Relaxed structures from a DFT study of HBr adsorbed on bare β-Si3N4(0001)

They can include metastable forms and reference structures, such as a clean host or a free molecule. Learned potentials proposed many of the starting structures, and made any amorphous part.

A slab (BrH19N60Si45), relaxed in r2SCAN+rVV10 with the first 60 atoms held:
125
Lattice="13.1581 0 0 -6.5791 11.3953 0 0 0 24" pbc="T T F"
H 10.907 0.976 5
H 6.859 1.361 5
H 1.971 1.461 5
H 4.328 4.775 5
H 0.28 5.159 5
H 8.55 5.26 5
H -2.251 8.573 5
H 6.859 8.957 5
H 1.971 9.058 5
H 4.546 1.866 5.36
H -0.657 2.727 5.36
H 9.268 3.005 5.359
H -2.033 5.664 5.36
H 5.922 6.525 5.36
H 2.689 6.803 5.359
H 4.546 9.463 5.36
H -0.657 10.323 5.36
H -3.89 10.602 5.359
N 8.772 0 6.197
Si 10.487 0.212 6.197
Si 7.731 1.379 6.197
Si 1.52 2.207 6.197
N -0.203 2.392 6.197
N 4.609 2.426 6.197
N 8.752 2.779 6.197
N 2.193 3.798 6.197
Si 3.908 4.011 6.197
Si 1.152 5.177 6.197
Si 8.099 6.006 6.197
N -1.97 6.225 6.197
N 6.376 6.191 6.197
N 2.173 6.577 6.197
N -4.386 7.597 6.197
Si -2.672 7.809 6.197
Si 7.731 8.975 6.197
Si 1.52 9.804 6.197
N -0.203 9.989 6.197
N 4.609 10.023 6.197
N -4.406 10.375 6.197
N 4.386 0 7.649
N 10.985 1.02 7.649
N 1.97 1.372 7.649
N 6.782 1.406 7.649
Si 5.059 1.591 7.649
Si -1.152 2.42 7.649
Si 9.251 3.586 7.649
N -2.193 3.799 7.649
N 4.406 4.818 7.649
N 0.203 5.205 7.649
N 8.549 5.171 7.649
Si -1.52 5.389 7.649
Si 5.427 6.218 7.649
Si 2.672 7.384 7.649
N 4.386 7.597 7.649
N -2.173 8.617 7.649
N 1.97 8.969 7.649
N 6.782 9.003 7.649
Si 5.059 9.188 7.649
Si -1.152 10.017 7.649
Si -3.908 11.183 7.649
N 8.772 0.003 9.136
Si 10.509 0.185 9.074
Si 7.748 1.416 9.073
Si 1.494 2.212 9.07
N -0.226 2.356 9.107
N 4.659 2.418 9.116
N 8.74 2.821 9.114
N 2.195 3.8 9.108
Si 3.92 3.987 9.073
Si 1.16 5.199 9.075
Si 8.075 6.02 9.069
N -1.924 6.218 9.106
N 6.347 6.16 9.108
N 2.154 6.62 9.111
N -4.383 7.612 9.116
Si -2.646 7.784 9.126
Si 7.747 9.006 9.078
Si 1.495 9.812 9.057
N -0.226 9.97 9.114
N 4.643 10.009 9.114
N -4.415 10.427 9.118
N 10.921 1.039 10.536
N 2.037 1.46 10.545
N 4.309 4.833 10.544
N 0.229 5.113 10.537
N 8.601 5.244 10.526
N 6.808 8.938 10.549
N 2.003 9.022 10.526
N 4.392 0.006 10.634
N 6.825 1.343 10.56
Si 5.083 1.599 10.642
Si -1.164 2.428 10.623
Si 9.265 3.644 10.623
N -2.186 3.799 10.56
Si -1.52 5.397 10.642
Si 5.418 6.197 10.637
Si 2.675 7.382 10.631
N 4.383 7.589 10.592
N -2.217 8.607 10.608
Si 5.082 9.163 10.631
Si -1.22 9.992 10.562
Si -3.928 11.216 10.648
Si 10.505 0.026 11.812
Si 7.978 1.532 11.786
Si 1.327 2.364 11.794
Si 3.858 3.784 11.796
Si 1.339 5.276 11.802
Si 7.931 6.183 11.774
Si -5.184 9.046 11.793
Si 1.503 10.005 11.768
N -0.255 2.36 12.036
N 4.649 2.413 12.046
N 8.798 2.87 12.048
N 6.346 6.142 12.025
N -1.92 6.191 12.023
N 2.158 6.633 12.039
N -0.131 10.034 11.953
N 4.562 9.969 12.028
N -4.463 10.457 12.032
Si -2.581 7.672 12.092
N -4.387 7.596 12.219
N 8.812 0.067 12.285
N 2.18 3.81 12.26
H -0.578 10.403 12.787
Br -2.11 8.741 14.01

A slab (BrH19N60Si45), relaxed in r2SCAN+rVV10 with the first 60 atoms held:
125
Lattice="13.1581 0 0 -6.5791 11.3953 0 0 0 24" pbc="T T F"
H 10.907 0.976 5
H 6.859 1.361 5
H 1.971 1.461 5
H 4.328 4.775 5
H 0.28 5.159 5
H 8.55 5.26 5
H -2.251 8.573 5
H 6.859 8.957 5
H 1.971 9.058 5
H 4.546 1.866 5.36
H -0.657 2.727 5.36
H 9.268 3.005 5.359
H -2.033 5.664 5.36
H 5.922 6.525 5.36
H 2.689 6.803 5.359
H 4.546 9.463 5.36
H -0.657 10.323 5.36
H -3.89 10.602 5.359
N 8.772 0 6.197
Si 10.487 0.212 6.197
Si 7.731 1.379 6.197
Si 1.52 2.207 6.197
N -0.203 2.392 6.197
N 4.609 2.426 6.197
N 8.752 2.779 6.197
N 2.193 3.798 6.197
Si 3.908 4.011 6.197
Si 1.152 5.177 6.197
Si 8.099 6.006 6.197
N -1.97 6.225 6.197
N 6.376 6.191 6.197
N 2.173 6.577 6.197
N -4.386 7.597 6.197
Si -2.672 7.809 6.197
Si 7.731 8.975 6.197
Si 1.52 9.804 6.197
N -0.203 9.989 6.197
N 4.609 10.023 6.197
N -4.406 10.375 6.197
N 4.386 0 7.649
N 10.985 1.02 7.649
N 1.97 1.372 7.649
N 6.782 1.406 7.649
Si 5.059 1.591 7.649
Si -1.152 2.42 7.649
Si 9.251 3.586 7.649
N -2.193 3.799 7.649
N 4.406 4.818 7.649
N 0.203 5.205 7.649
N 8.549 5.171 7.649
Si -1.52 5.389 7.649
Si 5.427 6.218 7.649
Si 2.672 7.384 7.649
N 4.386 7.597 7.649
N -2.173 8.617 7.649
N 1.97 8.969 7.649
N 6.782 9.003 7.649
Si 5.059 9.188 7.649
Si -1.152 10.017 7.649
Si -3.908 11.183 7.649
Si 10.504 0.186 9.075
Si 7.757 1.403 9.064
Si 1.481 2.179 9.136
N -0.235 2.357 9.111
N 4.655 2.42 9.117
N 8.733 2.82 9.108
N 2.195 3.784 9.129
Si 3.906 3.985 9.059
Si 1.164 5.189 9.072
Si 8.07 6.009 9.072
N -1.936 6.215 9.107
N 6.346 6.155 9.112
N 2.164 6.607 9.108
N -4.383 7.6 9.123
Si -2.652 7.782 9.074
Si 7.748 9.004 9.073
Si 1.487 9.801 9.074
N -0.236 9.958 9.118
N 4.649 10.009 9.113
N -4.412 10.415 9.108
N 2.189 11.391 9.118
N 10.89 1.04 10.534
N 6.825 1.346 10.549
N 4.358 4.797 10.534
N 0.215 5.131 10.524
N 8.59 5.229 10.538
N 6.804 8.903 10.537
N 2.02 9.029 10.545
N 4.395 0.002 10.622
N 1.996 1.415 10.622
Si 5.105 1.549 10.565
Si -1.163 2.421 10.64
Si 9.253 3.613 10.627
N 10.952 3.801 10.565
Si -1.51 5.372 10.626
Si 5.414 6.205 10.633
Si 2.662 7.396 10.633
N 4.379 7.582 10.592
N -2.236 8.61 10.553
Si 5.074 9.165 10.633
Si -1.165 9.988 10.648
Si -3.919 11.202 10.635
Si 7.993 1.464 11.785
Si 3.749 3.856 11.77
Si 1.332 5.246 11.784
Si 7.902 6.114 11.803
Si -2.716 7.553 11.797
Si 7.948 9.001 11.785
Si 1.356 9.962 11.795
Si 3.916 11.388 11.8
N -0.289 2.35 12.033
N 4.636 2.461 11.998
N 8.752 2.845 12.041
N 6.321 6.145 12.046
N -1.936 6.179 12.039
N 2.175 6.591 12.022
N -0.225 10.004 12.043
N 4.649 9.986 12.035
N -4.313 10.298 11.989
Si 1.318 2.155 12.088
N 2.137 3.799 12.233
N 8.802 0.005 12.255
N 8.764 7.544 12.266
H 4.278 1.849 12.734
Br 2.089 1.275 13.996

A slab (BrH19N60Si45), relaxed in r2SCAN+rVV10 with the first 60 atoms held:
125
Lattice="13.1581 0 0 -6.5791 11.3953 0 0 0 24" pbc="T T F"
H 10.907 0.976 5
H 6.859 1.361 5
H 1.971 1.461 5
H 4.328 4.775 5
H 0.28 5.159 5
H 8.55 5.26 5
H -2.251 8.573 5
H 6.859 8.957 5
H 1.971 9.058 5
H 4.546 1.866 5.36
H -0.657 2.727 5.36
H 9.268 3.005 5.359
H -2.033 5.664 5.36
H 5.922 6.525 5.36
H 2.689 6.803 5.359
H 4.546 9.463 5.36
H -0.657 10.323 5.36
H -3.89 10.602 5.359
N 8.772 0 6.197
Si 10.487 0.212 6.197
Si 7.731 1.379 6.197
Si 1.52 2.207 6.197
N -0.203 2.392 6.197
N 4.609 2.426 6.197
N 8.752 2.779 6.197
N 2.193 3.798 6.197
Si 3.908 4.011 6.197
Si 1.152 5.177 6.197
Si 8.099 6.006 6.197
N -1.97 6.225 6.197
N 6.376 6.191 6.197
N 2.173 6.577 6.197
N -4.386 7.597 6.197
Si -2.672 7.809 6.197
Si 7.731 8.975 6.197
Si 1.52 9.804 6.197
N -0.203 9.989 6.197
N 4.609 10.023 6.197
N -4.406 10.375 6.197
N 4.386 0 7.649
N 10.985 1.02 7.649
N 1.97 1.372 7.649
N 6.782 1.406 7.649
Si 5.059 1.591 7.649
Si -1.152 2.42 7.649
Si 9.251 3.586 7.649
N -2.193 3.799 7.649
N 4.406 4.818 7.649
N 0.203 5.205 7.649
N 8.549 5.171 7.649
Si -1.52 5.389 7.649
Si 5.427 6.218 7.649
Si 2.672 7.384 7.649
N 4.386 7.597 7.649
N -2.173 8.617 7.649
N 1.97 8.969 7.649
N 6.782 9.003 7.649
Si 5.059 9.188 7.649
Si -1.152 10.017 7.649
Si -3.908 11.183 7.649
N 8.758 0.006 9.129
Si 10.491 0.195 9.072
Si 7.725 1.426 9.136
Si 1.486 2.205 9.074
N -0.229 2.367 9.107
N 4.646 2.411 9.108
N 8.737 2.824 9.111
N 2.194 3.795 9.123
Si 3.923 3.981 9.073
Si 1.168 5.2 9.072
Si 8.066 6.004 9.075
N -1.925 6.221 9.109
N 6.343 6.163 9.114
N 2.157 6.62 9.112
N -4.388 7.602 9.118
Si -2.663 7.774 9.064
Si 7.744 9.005 9.074
Si 1.498 9.819 9.058
N -0.232 9.952 9.116
N 4.64 10.017 9.108
N -4.417 10.419 9.117
N 10.915 1.046 10.525
N 4.309 4.849 10.538
N 0.234 5.14 10.538
N 8.613 5.242 10.534
N -2.248 8.611 10.549
N 6.809 8.929 10.545
N 1.974 9.021 10.534
N 1.996 1.43 10.552
N 6.806 1.362 10.622
Si 5.081 1.591 10.635
Si -1.173 2.42 10.626
Si 9.257 3.594 10.641
N -2.185 3.808 10.566
Si -1.498 5.374 10.627
Si 5.399 6.217 10.633
Si 2.666 7.403 10.633
N 4.376 7.61 10.592
Si 5.074 9.19 10.633
Si -1.212 9.999 10.563
Si -3.927 11.209 10.647
N -2.196 11.386 10.621
Si 10.456 0.021 11.784
Si 1.321 2.374 11.797
Si 3.821 3.81 11.785
Si 1.344 5.293 11.803
Si 7.903 6.11 11.8
Si -2.73 7.54 11.785
Si -5.21 9.039 11.795
Si 1.463 10.02 11.77
N -0.259 2.385 12.039
N 4.494 2.384 11.989
N 8.758 2.872 12.034
N -1.913 6.192 12.04
N 6.323 6.176 12.035
N 2.162 6.647 12.046
N -0.188 9.95 11.996
N 4.622 10.015 12.023
N -4.382 10.387 12.043
Si 7.786 1.578 12.088
N 8.801 0.047 12.233
N 2.152 3.832 12.266
N 8.761 7.569 12.255
H -0.541 10.567 12.73
Br 6.637 1.348 13.995

A slab (BrH19N60Si45), relaxed in r2SCAN+rVV10 with the first 60 atoms held:
125
Lattice="13.1581 0 0 -6.5791 11.3953 0 0 0 24" pbc="T T F"
H 10.907 0.976 5
H 6.859 1.361 5
H 1.971 1.461 5
H 4.328 4.775 5
H 0.28 5.159 5
H 8.55 5.26 5
H -2.251 8.573 5
H 6.859 8.957 5
H 1.971 9.058 5
H 4.546 1.866 5.36
H -0.657 2.727 5.36
H 9.268 3.005 5.359
H -2.033 5.664 5.36
H 5.922 6.525 5.36
H 2.689 6.803 5.359
H 4.546 9.463 5.36
H -0.657 10.323 5.36
H -3.89 10.602 5.359
N 8.772 0 6.197
Si 10.487 0.212 6.197
Si 7.731 1.379 6.197
Si 1.52 2.207 6.197
N -0.203 2.392 6.197
N 4.609 2.426 6.197
N 8.752 2.779 6.197
N 2.193 3.798 6.197
Si 3.908 4.011 6.197
Si 1.152 5.177 6.197
Si 8.099 6.006 6.197
N -1.97 6.225 6.197
N 6.376 6.191 6.197
N 2.173 6.577 6.197
N -4.386 7.597 6.197
Si -2.672 7.809 6.197
Si 7.731 8.975 6.197
Si 1.52 9.804 6.197
N -0.203 9.989 6.197
N 4.609 10.023 6.197
N -4.406 10.375 6.197
N 4.386 0 7.649
N 10.985 1.02 7.649
N 1.97 1.372 7.649
N 6.782 1.406 7.649
Si 5.059 1.591 7.649
Si -1.152 2.42 7.649
Si 9.251 3.586 7.649
N -2.193 3.799 7.649
N 4.406 4.818 7.649
N 0.203 5.205 7.649
N 8.549 5.171 7.649
Si -1.52 5.389 7.649
Si 5.427 6.218 7.649
Si 2.672 7.384 7.649
N 4.386 7.597 7.649
N -2.173 8.617 7.649
N 1.97 8.969 7.649
N 6.782 9.003 7.649
Si 5.059 9.188 7.649
Si -1.152 10.017 7.649
Si -3.908 11.183 7.649
N 8.77 0.005 9.118
Si 10.495 0.177 9.064
Si 7.744 1.408 9.074
Si 1.497 2.221 9.059
N -0.232 2.355 9.116
N 4.64 2.42 9.108
N 8.742 2.823 9.117
N 2.179 3.804 9.129
Si 3.912 3.994 9.072
Si 1.146 5.224 9.136
Si 8.065 6.003 9.074
N -1.933 6.21 9.108
N 6.35 6.165 9.107
N 2.158 6.622 9.111
N -4.385 7.593 9.123
Si -2.656 7.78 9.073
Si 7.747 8.998 9.072
Si 1.487 9.803 9.074
N -0.236 9.962 9.114
N 4.654 10.02 9.109
N -4.423 10.419 9.112
N 10.911 1.014 10.549
N 6.809 1.333 10.545
N 1.974 1.424 10.534
N 4.336 4.845 10.524
N -2.271 8.648 10.538
N 6.813 8.939 10.538
N 2.034 9.04 10.534
N 4.377 0.013 10.592
Si 5.074 1.593 10.633
Si -1.212 2.402 10.564
Si 9.232 3.612 10.647
N 10.962 3.789 10.621
N 0.228 5.161 10.622
N 8.575 5.229 10.553
Si -1.498 5.39 10.635
Si 5.406 6.218 10.626
Si 2.678 7.393 10.64
N 4.395 7.606 10.565
Si 5.081 9.173 10.627
Si -1.179 10.015 10.633
Si -3.912 11.201 10.633
Si 7.949 1.441 11.795
Si 1.465 2.424 11.77
Si 3.877 3.82 11.784
Si 7.899 6.172 11.797
Si -2.758 7.609 11.785
Si -5.235 9.091 11.804
Si 1.325 9.908 11.8
Si 3.85 11.338 11.785
N -0.186 2.356 11.996
N 4.62 2.418 12.022
N 8.776 2.79 12.042
N -2.084 6.184 11.989
N 6.319 6.184 12.039
N 2.18 6.672 12.034
N -0.256 9.974 12.035
N 4.667 9.99 12.041
N -4.417 10.444 12.046
Si 1.207 5.378 12.088
N 2.223 3.847 12.233
N 8.731 7.63 12.267
N 2.182 11.367 12.255
H -0.54 2.974 12.729
Br 0.06 5.147 13.997

A slab (BrH19N60Si45), relaxed in r2SCAN+rVV10 with the first 60 atoms held:
125
Lattice="13.1581 0 0 -6.5791 11.3953 0 0 0 24" pbc="T T F"
H 10.907 0.976 5
H 6.859 1.361 5
H 1.971 1.461 5
H 4.328 4.775 5
H 0.28 5.159 5
H 8.55 5.26 5
H -2.251 8.573 5
H 6.859 8.957 5
H 1.971 9.058 5
H 4.546 1.866 5.36
H -0.657 2.727 5.36
H 9.268 3.005 5.359
H -2.033 5.664 5.36
H 5.922 6.525 5.36
H 2.689 6.803 5.359
H 4.546 9.463 5.36
H -0.657 10.323 5.36
H -3.89 10.602 5.359
N 8.772 0 6.197
Si 10.487 0.212 6.197
Si 7.731 1.379 6.197
Si 1.52 2.207 6.197
N -0.203 2.392 6.197
N 4.609 2.426 6.197
N 8.752 2.779 6.197
N 2.193 3.798 6.197
Si 3.908 4.011 6.197
Si 1.152 5.177 6.197
Si 8.099 6.006 6.197
N -1.97 6.225 6.197
N 6.376 6.191 6.197
N 2.173 6.577 6.197
N -4.386 7.597 6.197
Si -2.672 7.809 6.197
Si 7.731 8.975 6.197
Si 1.52 9.804 6.197
N -0.203 9.989 6.197
N 4.609 10.023 6.197
N -4.406 10.375 6.197
N 4.386 0 7.649
N 10.985 1.02 7.649
N 1.97 1.372 7.649
N 6.782 1.406 7.649
Si 5.059 1.591 7.649
Si -1.152 2.42 7.649
Si 9.251 3.586 7.649
N -2.193 3.799 7.649
N 4.406 4.818 7.649
N 0.203 5.205 7.649
N 8.549 5.171 7.649
Si -1.52 5.389 7.649
Si 5.427 6.218 7.649
Si 2.672 7.384 7.649
N 4.386 7.597 7.649
N -2.173 8.617 7.649
N 1.97 8.969 7.649
N 6.782 9.003 7.649
Si 5.059 9.188 7.649
Si -1.152 10.017 7.649
Si -3.908 11.183 7.649
Si 10.501 0.194 9.075
Si 7.748 1.398 9.07
Si 1.485 2.198 9.126
N -0.232 2.356 9.106
N 4.658 2.408 9.118
N 8.732 2.816 9.106
N 2.204 3.788 9.115
Si 3.926 3.981 9.078
Si 1.176 5.19 9.069
Si 8.063 6.001 9.074
N -1.928 6.214 9.114
N 6.346 6.168 9.114
N 2.161 6.617 9.108
N -4.383 7.596 9.136
Si -2.647 7.776 9.073
Si 7.75 8.993 9.057
Si 1.493 9.805 9.073
N -0.236 9.95 9.116
N 4.656 10.019 9.111
N -4.412 10.405 9.114
N 2.193 11.392 9.108
N 10.892 1.043 10.537
N 6.825 1.304 10.545
N 4.336 4.829 10.548
N 0.24 5.123 10.526
N 8.597 5.217 10.536
N 6.811 8.947 10.527
N 2.031 9.045 10.544
N 1.984 1.416 10.609
Si 5.098 1.592 10.648
Si -1.145 2.416 10.642
Si 9.263 3.592 10.623
N 10.962 3.792 10.56
Si -1.478 5.348 10.623
Si 5.394 6.21 10.631
Si 2.657 7.403 10.637
N 4.38 7.603 10.592
N -2.25 8.612 10.561
Si 5.055 9.186 10.632
Si -1.157 9.992 10.642
Si -3.895 11.254 10.563
N -2.191 11.387 10.635
Si 10.478 0.001 11.802
Si 7.962 1.468 11.794
Si 3.847 3.764 11.793
Si 1.389 5.234 11.774
Si 7.927 6.083 11.812
Si -2.663 7.518 11.786
Si 7.912 8.89 11.768
Si 1.348 9.96 11.796
N -0.258 2.365 12.023
N 4.709 2.435 12.032
N 8.749 2.839 12.036
N -1.914 6.139 12.048
N 6.352 6.256 12.028
N 2.146 6.627 12.025
N -0.235 9.961 12.046
N 4.664 10.008 12.039
N -4.404 10.291 11.952
Si 1.355 2.197 12.092
N 2.193 3.8 12.219
N 8.788 0.006 12.26
N 8.81 7.529 12.284
H -3.864 10.494 12.788
Br 2.045 1.254 14.011

A slab (BrH19N60Si45), relaxed in r2SCAN+rVV10 with the first 60 atoms held:
125
Lattice="13.1581 0 0 -6.5791 11.3953 0 0 0 24" pbc="T T F"
H 10.907 0.976 5
H 6.859 1.361 5
H 1.971 1.461 5
H 4.328 4.775 5
H 0.28 5.159 5
H 8.55 5.26 5
H -2.251 8.573 5
H 6.859 8.957 5
H 1.971 9.058 5
H 4.546 1.866 5.36
H -0.657 2.727 5.36
H 9.268 3.005 5.359
H -2.033 5.664 5.36
H 5.922 6.525 5.36
H 2.689 6.803 5.359
H 4.546 9.463 5.36
H -0.657 10.323 5.36
H -3.89 10.602 5.359
N 8.772 0 6.197
Si 10.487 0.212 6.197
Si 7.731 1.379 6.197
Si 1.52 2.207 6.197
N -0.203 2.392 6.197
N 4.609 2.426 6.197
N 8.752 2.779 6.197
N 2.193 3.798 6.197
Si 3.908 4.011 6.197
Si 1.152 5.177 6.197
Si 8.099 6.006 6.197
N -1.97 6.225 6.197
N 6.376 6.191 6.197
N 2.173 6.577 6.197
N -4.386 7.597 6.197
Si -2.672 7.809 6.197
Si 7.731 8.975 6.197
Si 1.52 9.804 6.197
N -0.203 9.989 6.197
N 4.609 10.023 6.197
N -4.406 10.375 6.197
N 4.386 0 7.649
N 10.985 1.02 7.649
N 1.97 1.372 7.649
N 6.782 1.406 7.649
Si 5.059 1.591 7.649
Si -1.152 2.42 7.649
Si 9.251 3.586 7.649
N -2.193 3.799 7.649
N 4.406 4.818 7.649
N 0.203 5.205 7.649
N 8.549 5.171 7.649
Si -1.52 5.389 7.649
Si 5.427 6.218 7.649
Si 2.672 7.384 7.649
N 4.386 7.597 7.649
N -2.173 8.617 7.649
N 1.97 8.969 7.649
N 6.782 9.003 7.649
Si 5.059 9.188 7.649
Si -1.152 10.017 7.649
Si -3.908 11.183 7.649
Si 10.503 0.188 9.073
Si 7.748 1.404 9.071
Si 1.486 2.2 9.097
N -0.234 2.357 9.112
N 4.657 2.416 9.115
N 8.735 2.822 9.113
N 2.196 3.793 9.119
Si 3.921 3.982 9.071
Si 1.169 5.197 9.071
Si 8.065 6.005 9.072
N -1.925 6.217 9.114
N 6.344 6.158 9.115
N 2.158 6.619 9.112
N -4.385 7.596 9.12
Si -2.654 7.78 9.072
Si 7.747 8.998 9.068
Si 1.489 9.804 9.073
N -0.234 9.951 9.116
N 4.656 10.015 9.115
N -4.416 10.411 9.111
N 2.194 11.393 9.116
N 10.896 1.038 10.542
N 6.822 1.321 10.546
N 4.318 4.829 10.542
N 0.236 5.122 10.538
N 8.596 5.237 10.544
N -2.259 8.624 10.549
N 6.816 8.921 10.542
N 2.024 9.039 10.548
N 4.391 0 10.598
N 2.009 1.425 10.57
Si 5.09 1.582 10.637
Si -1.164 2.417 10.64
Si 9.252 3.612 10.633
N 10.961 3.802 10.581
Si -1.492 5.372 10.633
Si 5.399 6.204 10.636
Si 2.666 7.405 10.637
N 4.383 7.598 10.594
Si 5.079 9.176 10.636
Si -1.171 10 10.639
Si -3.902 11.21 10.617
Si 7.964 1.469 11.79
Si 3.857 3.769 11.782
Si 1.383 5.24 11.778
Si 7.905 6.144 11.794
Si -2.703 7.558 11.79
Si -5.2 9.037 11.781
Si 1.335 9.96 11.792
Si 3.883 11.377 11.791
Si 1.345 2.257 11.921
N -0.256 2.365 12.033
N 4.67 2.413 12.036
N 8.759 2.833 12.042
N -1.93 6.183 12.043
N 6.326 6.181 12.042
N 2.173 6.611 12.033
N -0.245 9.973 12.044
N 4.659 10 12.041
N -4.382 10.393 12.025
N 8.78 0.003 12.259
N 2.19 3.787 12.256
N 8.774 7.582 12.262
Br 2.13 0.972 13.904
H 2.037 2.16 14.717
